Relaxed point defects in Ba3Sc2O5Cl2 (I4/mmm)

Each is one defect in a periodic cell, named by the atoms that it adds and removes. Nearby atoms may have rearranged, and its site needn't be the most stable one. Unless it was free, the lattice is the bulk crystal's, which may come from another functional.

One interstitial Cu atom (Ba27Cl18CuO45Sc18, charge +1), loosely relaxed in r2SCAN:
109
Lattice="12.64 0 0 0 12.64 0 6.32 6.32 12.3202" pbc="T T T"
Ba 12.638 0.001 0
O 2.096 2.105 0.023
O 6.329 2.105 0.02
Ba 12.638 4.211 0.001
O 2.092 6.309 0.001
O 6.331 6.308 0
O 2.092 10.547 -0.001
Ba 4.213 4.212 0.051
Ba 4.215 12.641 0.053
Sc 10.533 6.317 1.942
Sc 10.533 10.532 1.94
Sc 2.102 2.105 2.003
Sc 6.324 2.105 1.999
Sc 10.533 2.104 1.983
Sc 2.113 6.308 1.973
Sc 6.311 6.308 1.971
Sc 2.114 10.546 1.972
Sc 6.312 10.546 1.969
O 4.214 2.108 2.245
O 2.106 4.212 2.246
O 6.32 4.212 2.245
O 4.213 6.305 2.226
O 8.429 6.312 2.223
O 12.636 6.314 2.225
O 2.127 8.427 2.204
O 6.297 8.427 2.205
O 10.535 8.425 2.219
O 4.213 10.545 2.227
O 8.429 10.537 2.223
O 12.637 10.536 2.222
O 2.105 12.64 2.247
O 6.321 12.64 2.249
O 8.431 2.106 2.252
O 12.634 2.106 2.254
O 10.533 4.22 2.259
O 10.534 12.629 2.258
Ba 8.361 8.424 3.81
Ba 12.711 8.427 3.813
Ba 8.42 4.215 3.938
Ba 12.646 4.215 3.937
Ba 4.209 8.422 3.931
Ba 8.427 12.637 3.936
Ba 12.644 12.634 3.936
Ba 4.212 4.222 3.956
Ba 4.208 12.632 3.952
Cl 6.327 6.329 5.025
Cl 14.736 6.33 5.027
Cl 6.329 10.521 5.026
Cl 14.738 10.521 5.028
Cl 6.321 14.745 5.02
Cl 10.534 14.746 5.027
Cl 14.743 14.746 5.024
Cl 10.534 6.378 5.07
Cl 10.531 10.46 5.076
Cu 10.544 8.414 6.159
Cl 8.498 8.426 7.241
Cl 12.582 8.424 7.246
Cl 4.211 4.216 7.295
Cl 8.436 4.223 7.293
Cl 12.632 4.222 7.293
Cl 4.211 8.427 7.289
Cl 4.212 12.632 7.297
Cl 8.437 12.625 7.293
Cl 12.631 12.625 7.295
Ba 6.327 6.317 8.378
Ba 14.744 6.316 8.38
Ba 6.325 10.533 8.381
Ba 14.748 10.533 8.382
Ba 6.332 14.748 8.364
Ba 10.526 14.751 8.388
Ba 14.741 14.75 8.363
Ba 10.527 6.247 8.503
Ba 10.527 10.6 8.505
O 8.421 6.322 10.097
O 12.643 6.323 10.091
O 16.853 6.324 10.062
O 6.329 8.425 10.06
O 10.532 8.425 10.098
O 14.737 8.426 10.059
O 8.42 10.53 10.098
O 12.643 10.531 10.091
O 16.854 10.528 10.066
O 6.318 12.637 10.07
O 14.747 12.639 10.07
O 10.532 12.662 10.114
O 8.412 14.746 10.095
O 12.653 14.747 10.089
O 16.853 14.745 10.073
O 10.532 16.833 10.115
O 6.317 16.855 10.07
O 14.746 16.855 10.071
Sc 16.854 8.425 10.333
Sc 8.413 12.648 10.349
Sc 12.651 12.648 10.349
Sc 16.853 12.635 10.318
Sc 8.413 16.845 10.346
Sc 12.65 16.846 10.346
Sc 16.853 16.857 10.315
Sc 8.426 8.425 10.378
Sc 12.642 8.427 10.375
Ba 14.747 6.32 12.318
O 16.853 8.425 12.318
Ba 14.747 10.531 12.318
O 16.854 12.629 12.298
Ba 6.317 14.745 12.267
Ba 10.532 14.747 12.319
Ba 14.747 14.746 12.267
O 12.65 16.867 12.317
O 16.854 16.863 12.295

One interstitial Cu atom (Ba27Cl18CuO45Sc18, charge +3), loosely relaxed in r2SCAN:
109
Lattice="12.64 0 0 0 12.64 0 6.32 6.32 12.3202" pbc="T T T"
O 2.098 2.104 0.045
O 6.354 2.103 0.009
O 10.479 2.104 0.007
O 2.096 6.362 0.008
O 2.096 10.488 0.007
Sc 6.268 6.276 1.923
Sc 10.564 6.276 1.923
Sc 6.269 10.571 1.924
Sc 10.564 10.572 1.923
Sc 2.097 2.104 2.008
Sc 6.342 2.104 1.978
Sc 10.491 2.104 1.976
Sc 2.097 6.349 1.977
Sc 2.097 10.499 1.977
O 4.232 2.105 2.237
O 12.603 2.106 2.236
O 2.098 4.239 2.236
O 6.382 4.258 2.221
O 10.452 4.256 2.221
O 4.25 6.39 2.222
O 12.584 6.39 2.221
Cu 8.414 8.421 2.197
O 4.25 10.459 2.222
O 12.583 10.459 2.221
O 2.098 12.61 2.237
O 6.383 12.59 2.222
O 10.452 12.592 2.223
O 8.416 2.104 2.299
O 8.417 6.569 2.312
O 2.096 8.425 2.299
O 6.563 8.423 2.327
O 10.268 8.423 2.307
O 8.417 10.273 2.322
Ba 4.207 4.215 3.938
Ba 12.628 4.216 3.937
Ba 4.207 12.637 3.938
Ba 12.628 12.637 3.936
Ba 8.417 4.199 3.99
Ba 4.192 8.424 3.991
Ba 12.645 8.424 3.99
Ba 8.417 12.652 3.99
Ba 8.407 8.43 4.86
Cl 14.737 14.746 4.949
Cl 14.736 6.321 4.998
Cl 14.737 10.531 4.998
Cl 6.312 14.744 4.998
Cl 10.522 14.745 4.997
Cl 6.297 6.3 5.083
Cl 10.535 6.31 5.081
Cl 10.539 10.545 5.084
Cl 6.293 10.555 5.086
Cl 4.217 4.226 7.273
Cl 8.417 4.246 7.311
Cl 12.615 4.225 7.271
Cl 4.236 8.425 7.312
Cl 12.597 8.427 7.31
Cl 4.216 12.623 7.274
Cl 8.418 12.604 7.311
Cl 12.615 12.624 7.271
Cl 8.416 8.426 7.71
Ba 14.737 14.746 8.189
Ba 14.737 6.329 8.332
Ba 14.737 10.52 8.333
Ba 6.321 14.745 8.33
Ba 10.512 14.746 8.333
Ba 6.294 6.301 8.43
Ba 10.54 6.302 8.432
Ba 6.294 10.548 8.432
Ba 10.54 10.547 8.434
O 14.736 12.648 10.01
O 12.642 14.744 10.008
O 16.832 14.744 10.011
O 14.736 16.839 10.009
O 12.641 6.316 10.085
O 16.833 6.317 10.082
O 14.737 8.424 10.089
O 12.64 10.532 10.085
O 16.834 10.531 10.083
O 6.309 12.649 10.082
O 10.524 12.649 10.084
O 8.417 14.745 10.09
O 6.309 16.841 10.083
O 10.525 16.843 10.085
O 8.416 6.31 10.162
O 6.303 8.424 10.163
O 10.532 8.424 10.164
O 8.416 10.54 10.164
Sc 12.632 8.424 10.342
Sc 16.844 8.424 10.339
Sc 8.416 12.639 10.341
Sc 12.614 12.622 10.289
Sc 16.859 12.621 10.287
Sc 8.416 16.852 10.34
Sc 12.615 16.865 10.289
Sc 16.858 16.867 10.287
Sc 8.417 8.425 10.39
Ba 14.738 14.743 11.739
Ba 14.737 6.349 12.204
Ba 14.737 10.501 12.203
Ba 6.339 14.744 12.204
Ba 10.491 14.745 12.203
Ba 6.338 6.346 12.298
Ba 10.495 6.346 12.299
Ba 6.337 10.504 12.297
Ba 10.495 10.503 12.298
O 12.666 12.677 12.286
O 16.809 12.669 12.285
O 12.668 16.811 12.286
O 16.807 16.819 12.285

One interstitial Cu atom (Ba27Cl18CuO45Sc18, charge -1), relaxed in r2SCAN:
109
Lattice="12.64 0 0 0 12.64 0 6.32 6.32 12.3202" pbc="T T T"
Ba 8.43 12.591 0.003
Ba 12.622 12.589 0.002
Sc 2.116 6.3 1.934
Sc 6.298 6.3 1.932
Sc 10.527 6.276 1.924
Sc 2.117 10.505 1.931
Sc 6.295 10.507 1.931
Sc 2.107 2.076 1.953
Sc 6.305 2.075 1.953
Sc 10.526 2.09 1.97
O 10.526 8.356 2.024
Sc 10.526 10.472 2.008
O 8.387 10.507 2.124
O 12.668 10.506 2.128
O 4.207 2.08 2.227
O 8.406 2.087 2.194
O 12.647 2.086 2.194
O 2.121 4.188 2.196
O 6.292 4.188 2.194
O 10.527 4.186 2.171
O 4.207 6.29 2.228
O 8.407 6.279 2.171
O 12.647 6.28 2.172
O 2.125 8.401 2.176
O 6.287 8.402 2.175
O 4.207 10.512 2.246
O 2.128 12.614 2.201
O 6.286 12.615 2.203
O 10.527 12.626 2.218
Ba 4.206 4.188 3.912
Ba 8.387 4.216 3.884
Ba 12.665 4.216 3.886
Ba 4.206 8.407 3.904
Ba 8.407 8.37 3.861
Ba 12.648 8.368 3.862
Ba 4.207 12.607 3.931
Ba 8.405 12.617 3.87
Ba 12.649 12.617 3.87
Cu 10.535 10.308 4.821
Cl 10.525 14.963 4.865
Cl 6.297 6.297 5.011
Cl 10.524 6.285 4.956
Cl 14.757 6.295 5.012
Cl 6.327 10.497 5.003
Cl 14.726 10.498 5.003
Cl 6.309 14.728 5.007
Cl 14.742 14.725 5.006
Cl 10.527 12.178 6.011
Cl 4.206 4.227 7.249
Cl 4.206 8.378 7.248
Cl 8.406 4.176 7.263
Cl 12.645 4.176 7.264
Cl 8.435 8.432 7.252
Cl 12.615 8.432 7.253
Cl 4.205 12.618 7.312
Cl 8.106 12.666 7.531
Cl 12.949 12.668 7.532
Ba 10.527 6.294 8.328
Ba 10.527 14.666 8.295
Ba 6.321 6.303 8.356
Ba 14.731 6.304 8.357
Ba 6.274 10.469 8.384
Ba 14.776 10.467 8.385
Ba 6.251 14.781 8.406
Ba 14.801 14.782 8.408
Ba 10.525 10.497 8.472
O 8.43 6.295 10.025
O 12.622 6.295 10.023
O 16.847 6.302 10.031
O 10.525 16.818 9.993
O 6.312 8.38 10.067
O 10.525 8.376 10.088
O 14.74 8.378 10.07
O 8.406 10.492 10.102
O 12.646 10.491 10.101
O 16.846 10.485 10.063
O 6.292 12.613 10.15
O 10.526 12.622 10.052
O 8.415 14.734 10.075
O 12.637 14.735 10.075
O 16.847 14.74 10.118
O 6.316 16.859 10.077
O 14.738 16.86 10.083
O 14.762 12.614 10.151
Sc 8.416 8.385 10.331
Sc 12.633 8.384 10.331
Sc 16.847 8.381 10.337
Sc 8.39 12.626 10.305
Sc 12.662 12.626 10.303
Sc 16.847 12.603 10.332
Sc 8.437 16.829 10.3
Sc 12.613 16.83 10.301
Sc 16.848 16.863 10.35
Ba 10.526 14.712 12.248
O 8.428 8.379 12.301
O 12.623 8.376 12.3
O 16.848 8.378 12.304
Ba 6.315 10.512 12.297
Ba 10.525 10.516 12.309
Ba 14.738 10.51 12.295
O 16.849 12.542 12.287
O 8.455 12.613 12.289
O 12.598 12.615 12.288
Ba 14.761 14.725 12.304
Ba 18.931 14.726 12.305
O 8.48 16.851 12.275
O 12.567 16.853 12.275
O 16.852 16.891 12.299
Ba 10.522 18.941 12.295

One interstitial Cu atom (Ba27Cl18CuO45Sc18, charge -3, atomic moments summing to 0.8 μB), loosely relaxed in r2SCAN:
109
Lattice="12.64 0 0 0 12.64 0 6.32 6.32 12.3202" pbc="T T T"
Ba 8.451 8.434 0.053
Ba 12.598 8.433 0.052
Ba 8.455 12.573 0.058
Ba 12.598 12.573 0.055
Sc 2.1 2.075 1.942
Sc 6.312 2.072 1.943
Sc 2.11 6.317 1.929
Sc 6.301 6.315 1.928
Sc 10.528 6.296 1.942
Sc 2.123 10.505 1.924
Sc 6.289 10.506 1.925
Sc 10.527 2.11 1.964
O 8.351 10.507 2.026
O 12.701 10.507 2.027
O 8.404 2.12 2.148
O 8.405 6.287 2.147
O 10.527 8.365 2.081
Sc 10.527 10.493 2.112
O 10.527 12.678 2.101
O 4.207 2.089 2.23
O 12.652 2.118 2.154
O 2.126 4.198 2.19
O 6.286 4.196 2.19
O 10.528 4.219 2.16
O 4.206 6.295 2.233
O 12.65 6.288 2.157
O 2.137 8.403 2.174
O 6.275 8.403 2.169
O 2.138 12.621 2.168
O 6.274 12.621 2.172
O 4.206 10.518 2.255
Ba 4.206 4.191 3.89
Ba 8.368 4.239 3.86
Ba 12.683 4.238 3.864
Ba 4.207 8.404 3.895
Ba 4.206 12.623 3.91
Ba 8.429 12.57 3.906
Ba 12.622 12.564 3.902
Ba 8.437 8.434 3.966
Ba 12.615 8.432 3.97
Cl 10.524 15.048 4.785
Cu 10.522 10.385 4.871
Cl 6.285 6.297 5.029
Cl 10.525 6.259 4.963
Cl 14.77 6.297 5.034
Cl 6.267 10.507 5.003
Cl 14.783 10.506 5.005
Cl 6.306 14.736 5.013
Cl 14.743 14.735 5.012
Cl 10.533 12.402 6.026
Cl 4.205 4.208 7.247
Cl 8.399 4.165 7.259
Cl 12.653 4.165 7.26
Cl 4.207 8.356 7.261
Cl 4.204 12.62 7.31
Cl 8.342 8.33 7.365
Cl 12.71 8.328 7.364
Cl 8.073 12.643 7.526
Cl 12.983 12.646 7.536
Ba 10.526 6.279 8.328
Ba 10.528 10.449 8.277
Ba 10.527 14.638 8.276
Ba 6.302 6.265 8.398
Ba 14.75 6.266 8.399
Ba 6.272 10.457 8.386
Ba 14.78 10.455 8.387
Ba 6.253 14.772 8.428
Ba 14.801 14.772 8.431
O 8.434 6.274 10.041
O 12.617 6.275 10.038
O 10.526 12.602 10.014
O 10.526 16.808 9.961
O 16.847 6.292 10.067
O 6.306 8.372 10.076
O 10.525 8.363 10.066
O 14.747 8.373 10.08
O 8.404 10.483 10.077
O 12.65 10.482 10.077
O 16.846 10.488 10.052
O 6.292 12.602 10.141
O 8.427 14.718 10.051
O 12.627 14.719 10.057
O 16.847 14.727 10.116
O 6.321 16.837 10.101
O 14.732 16.837 10.101
O 14.763 12.602 10.153
Sc 8.418 8.38 10.311
Sc 12.632 8.379 10.312
Sc 16.848 8.384 10.345
Sc 8.401 12.606 10.287
Sc 12.653 12.605 10.288
Sc 16.848 12.605 10.345
Sc 8.448 16.813 10.3
Sc 12.603 16.815 10.301
Sc 16.846 16.843 10.387
Ba 10.526 10.509 12.239
Ba 10.527 14.705 12.244
O 8.449 8.395 12.287
O 12.602 8.392 12.288
O 16.85 8.449 12.292
Ba 6.313 10.512 12.299
Ba 14.739 10.511 12.298
O 8.469 12.609 12.277
O 12.577 12.607 12.278
O 16.859 12.565 12.295
O 8.542 16.824 12.263
O 12.509 16.829 12.264
O 16.843 16.866 12.311
Ba 10.523 18.941 12.289

One interstitial Cu atom (Ba27Cl18CuO45Sc18, charge -2, atomic moments summing to 0.4 μB), relaxed in r2SCAN:
109
Lattice="12.64 0 0 0 12.64 0 6.32 6.32 12.3202" pbc="T T T"
Ba 8.443 8.417 0.016
Ba 12.611 8.418 0.015
Ba 8.449 12.59 0.019
Ba 12.604 12.589 0.017
Sc 2.104 2.074 1.945
Sc 6.31 2.072 1.947
Sc 10.526 2.113 1.949
Sc 2.113 6.314 1.937
Sc 6.299 6.311 1.935
Sc 10.528 6.287 1.935
Sc 2.118 10.506 1.929
Sc 6.295 10.507 1.931
Sc 10.526 10.487 2.036
O 10.526 8.366 2.056
O 8.376 10.504 2.091
O 12.677 10.504 2.085
O 10.526 12.671 2.086
O 4.207 2.08 2.23
O 8.405 2.104 2.175
O 12.648 2.104 2.171
O 2.123 4.193 2.191
O 6.289 4.193 2.191
O 10.527 4.211 2.159
O 4.206 6.296 2.235
O 8.406 6.295 2.174
O 12.647 6.298 2.181
O 2.129 8.405 2.18
O 6.281 8.405 2.177
O 2.127 12.616 2.185
O 6.287 12.615 2.19
O 4.206 10.516 2.261
Ba 4.206 4.188 3.897
Ba 8.377 4.227 3.872
Ba 12.675 4.227 3.873
Ba 4.206 8.411 3.902
Ba 8.445 8.402 3.922
Ba 12.599 8.408 3.923
Ba 4.206 12.613 3.919
Ba 8.455 12.594 3.86
Ba 12.601 12.598 3.853
Cl 10.526 15.007 4.811
Cu 10.52 10.317 4.888
Cl 10.526 6.249 4.961
Cl 6.296 6.302 5.015
Cl 14.754 6.304 5.015
Cl 6.326 10.508 5.004
Cl 14.722 10.51 5.004
Cl 6.318 14.723 5.003
Cl 14.733 14.721 5.003
Cl 10.538 12.303 6.028
Cl 4.206 4.213 7.241
Cl 8.406 4.168 7.264
Cl 12.647 4.167 7.263
Cl 4.206 8.369 7.255
Cl 12.696 8.369 7.341
Cl 4.206 12.618 7.308
Cl 8.351 8.362 7.352
Cl 8.093 12.646 7.531
Cl 12.965 12.648 7.544
Ba 10.527 6.29 8.325
Ba 10.527 14.645 8.286
Ba 6.309 6.279 8.38
Ba 14.742 6.28 8.378
Ba 6.273 10.463 8.392
Ba 10.524 10.461 8.363
Ba 14.78 10.462 8.393
Ba 6.258 14.772 8.416
Ba 14.797 14.773 8.419
O 8.432 6.28 10.039
O 12.62 6.281 10.034
O 16.847 6.298 10.05
O 10.526 12.612 10.038
O 10.527 16.813 9.981
O 6.306 8.375 10.083
O 10.526 8.364 10.081
O 14.745 8.375 10.08
O 8.406 10.487 10.093
O 12.648 10.486 10.096
O 16.846 10.491 10.052
O 8.422 14.724 10.063
O 12.631 14.725 10.068
O 16.848 14.731 10.111
O 6.32 16.844 10.087
O 14.734 16.845 10.086
O 6.293 12.608 10.151
O 14.762 12.609 10.159
Sc 8.417 8.381 10.317
Sc 12.634 8.38 10.319
Sc 16.847 8.387 10.334
Sc 8.4 12.614 10.298
Sc 12.654 12.613 10.298
Sc 16.848 12.606 10.34
Sc 8.444 16.82 10.302
Sc 12.609 16.821 10.303
Sc 16.847 16.85 10.357
Ba 10.528 14.708 12.246
Ba 10.524 6.303 12.287
O 8.44 8.384 12.293
O 12.614 8.381 12.294
O 16.843 8.442 12.286
Ba 6.319 10.514 12.292
Ba 10.527 10.512 12.266
Ba 14.736 10.514 12.292
O 8.46 12.615 12.287
O 12.59 12.614 12.287
O 16.852 12.559 12.294
O 8.511 16.834 12.273
O 12.544 16.839 12.274
O 16.846 16.879 12.289

One interstitial Cu atom (Ba27Cl18CuO45Sc18, atomic moments summing to 0.6 μB), loosely relaxed in r2SCAN:
109
Lattice="12.64 0 0 0 12.64 0 6.32 6.32 12.3202" pbc="T T T"
O 2.112 2.104 0.001
O 6.313 2.104 0.001
Ba 4.213 4.211 0.012
Ba 12.638 4.212 0.001
O 2.106 6.321 0
O 6.318 6.32 -0.001
Ba 4.214 8.428 0
O 2.106 10.532 -0.001
Ba 4.213 12.642 0.009
Sc 2.111 2.106 1.976
Sc 6.314 2.106 1.976
Sc 10.533 2.106 1.974
Sc 2.111 6.317 1.974
Sc 6.314 6.316 1.973
Sc 10.534 6.313 1.975
Sc 2.111 10.537 1.974
Sc 6.314 10.536 1.972
Sc 10.534 10.542 1.975
O 4.213 2.105 2.237
O 8.421 2.105 2.221
O 12.644 2.105 2.22
O 2.115 4.212 2.228
O 6.312 4.211 2.226
O 10.532 4.208 2.201
O 4.213 6.314 2.234
O 8.422 6.315 2.221
O 12.644 6.315 2.224
O 2.121 8.426 2.217
O 6.306 8.426 2.217
O 10.534 8.427 2.232
O 4.213 10.537 2.231
O 8.422 10.538 2.221
O 12.644 10.538 2.221
O 2.114 12.641 2.228
O 6.312 12.64 2.228
O 10.533 12.645 2.205
Ba 4.216 4.216 3.932
Ba 8.414 4.189 3.918
Ba 12.648 4.188 3.915
Ba 4.213 8.428 3.931
Ba 8.41 8.427 3.889
Ba 12.66 8.429 3.886
Ba 4.213 12.634 3.934
Ba 8.416 12.662 3.921
Ba 12.649 12.66 3.919
Cl 10.534 6.171 4.935
Cl 10.534 10.662 4.945
Cl 6.322 6.323 5.018
Cl 14.742 6.322 5.019
Cl 6.324 10.531 5.018
Cl 14.743 10.531 5.019
Cl 6.312 14.745 5.024
Cl 10.533 14.745 5.009
Cl 14.755 14.748 5.026
Cu 10.547 8.407 6.159
Cl 4.21 4.208 7.292
Cl 8.425 4.219 7.301
Cl 12.641 4.22 7.301
Cl 4.212 8.424 7.307
Cl 4.211 12.643 7.294
Cl 8.425 12.63 7.301
Cl 12.64 12.632 7.302
Cl 8.294 8.427 7.377
Cl 12.786 8.427 7.378
Ba 6.306 6.309 8.399
Ba 10.529 6.296 8.431
Ba 14.766 6.309 8.402
Ba 6.301 10.545 8.4
Ba 14.77 10.546 8.402
Ba 10.529 10.551 8.428
Ba 6.33 14.743 8.383
Ba 10.527 14.746 8.384
Ba 14.74 14.743 8.384
O 8.422 6.314 10.098
O 12.642 6.314 10.094
O 16.853 6.314 10.092
O 6.313 8.427 10.114
O 10.532 8.425 10.085
O 14.75 8.427 10.111
O 8.422 10.537 10.098
O 12.642 10.537 10.095
O 16.853 10.537 10.097
O 6.317 12.647 10.091
O 14.747 12.648 10.092
O 10.532 12.653 10.101
O 8.421 14.746 10.088
O 12.642 14.746 10.084
O 16.852 14.746 10.08
O 6.317 16.844 10.089
O 10.532 16.837 10.102
O 14.747 16.844 10.088
Sc 8.418 8.425 10.342
Sc 12.647 8.425 10.344
Sc 16.852 8.425 10.344
Sc 8.422 12.645 10.346
Sc 12.642 12.644 10.346
Sc 16.853 12.645 10.343
Sc 8.422 16.848 10.344
Sc 12.642 16.848 10.344
Sc 16.852 16.848 10.342
Ba 6.319 6.322 12.318
Ba 14.746 6.32 12.315
O 16.851 8.424 12.319
Ba 14.748 10.533 12.318
O 16.853 12.646 12.317
Ba 6.318 14.746 12.309
Ba 14.749 14.747 12.307
O 16.853 16.847 12.317
O 12.638 16.853 12.318

One interstitial Cu atom (Ba27Cl18CuO45Sc18, charge +2, atomic moments summing to 0.9 μB), loosely relaxed in r2SCAN:
109
Lattice="12.64 0 0 0 12.64 0 6.32 6.32 12.3202" pbc="T T T"
Ba 0.008 0.015 0
Ba 4.186 0.015 0.001
O 2.096 2.104 0.038
O 6.345 2.103 0.007
O 10.489 2.104 0.007
Ba 0.007 4.194 0.001
Ba 4.185 4.193 0.002
O 2.095 6.353 0.008
O 2.096 10.497 0.007
Sc 6.294 6.302 1.937
Sc 10.54 6.301 1.936
Sc 6.295 10.546 1.937
Sc 10.54 10.548 1.936
Sc 2.096 2.104 2.003
Sc 6.333 2.104 1.98
Sc 10.5 2.104 1.98
Sc 2.096 6.341 1.981
Sc 2.096 10.508 1.981
Cu 8.42 8.424 2.132
O 4.222 2.105 2.234
O 12.611 2.105 2.234
O 2.098 4.23 2.233
O 6.355 4.245 2.218
O 10.48 4.244 2.219
O 4.237 6.364 2.219
O 12.597 6.363 2.221
O 4.238 10.488 2.218
O 12.597 10.489 2.22
O 2.098 12.619 2.234
O 6.355 12.603 2.22
O 10.48 12.605 2.22
O 8.417 2.104 2.273
O 8.418 6.474 2.323
O 2.097 8.425 2.273
O 6.47 8.424 2.331
O 10.369 8.424 2.319
O 8.418 10.373 2.327
Ba 4.21 4.219 3.928
Ba 12.624 4.219 3.929
Ba 4.209 12.631 3.93
Ba 12.624 12.631 3.931
Ba 8.417 4.213 3.957
Ba 4.204 8.427 3.959
Ba 12.629 8.427 3.959
Ba 8.417 12.635 3.959
Ba 8.412 8.429 4.758
Cl 14.737 6.326 4.997
Cl 14.738 10.525 4.996
Cl 6.317 14.744 4.996
Cl 10.516 14.746 4.996
Cl 14.738 14.746 4.954
Cl 6.29 6.298 5.099
Cl 10.542 6.302 5.097
Cl 6.289 10.554 5.101
Cl 10.543 10.55 5.099
Cl 4.216 4.225 7.277
Cl 8.416 4.241 7.312
Cl 12.617 4.225 7.277
Cl 4.232 8.424 7.312
Cl 12.602 8.425 7.312
Cl 4.216 12.625 7.278
Cl 8.416 12.611 7.312
Cl 12.616 12.624 7.278
Cl 8.417 8.425 7.655
Ba 14.735 14.742 8.198
Ba 14.736 6.333 8.342
Ba 14.736 10.519 8.341
Ba 6.323 14.743 8.342
Ba 10.511 14.743 8.342
Ba 6.298 6.307 8.431
Ba 10.536 6.308 8.432
Ba 6.299 10.543 8.431
Ba 10.535 10.543 8.432
O 14.736 12.648 10.008
O 12.641 14.744 10.007
O 16.831 14.744 10.008
O 14.736 16.839 10.006
O 8.416 6.31 10.149
O 12.64 6.316 10.084
O 16.833 6.316 10.083
O 6.303 8.424 10.15
O 14.737 8.425 10.088
O 12.639 10.532 10.086
O 16.835 10.532 10.084
O 6.308 12.648 10.084
O 10.523 12.647 10.086
O 8.417 14.745 10.088
O 6.308 16.842 10.083
O 10.524 16.842 10.085
O 10.531 8.424 10.15
O 8.416 10.539 10.151
Sc 12.633 8.424 10.345
Sc 16.842 8.424 10.345
Sc 8.415 12.641 10.346
Sc 12.612 12.62 10.294
Sc 16.86 12.62 10.293
Sc 8.415 16.85 10.346
Sc 12.613 16.867 10.295
Sc 16.86 16.868 10.293
Sc 8.417 8.424 10.385
Ba 14.736 14.743 11.739
Ba 14.737 6.338 12.245
Ba 14.737 10.511 12.247
Ba 6.329 14.744 12.246
Ba 10.501 14.745 12.246
O 12.666 12.675 12.286
O 16.809 12.672 12.285
O 12.668 16.813 12.287
O 16.808 16.817 12.285
